Relaxed crystal structures

Zn5Se4S (I-4), relaxed in r2SCAN:
{"group": "I-4", "cell": {"a": 8.869, "c": 5.609}, "sites": [["Zn", "2c", 0, 0.5, 0.25], ["Zn", "8g", 0.194, 0.9033, 0.2397], ["Se", "8g", 0.2023, 0.3996, 0.9997], ["S", "2a", 0, 0, 0]]}
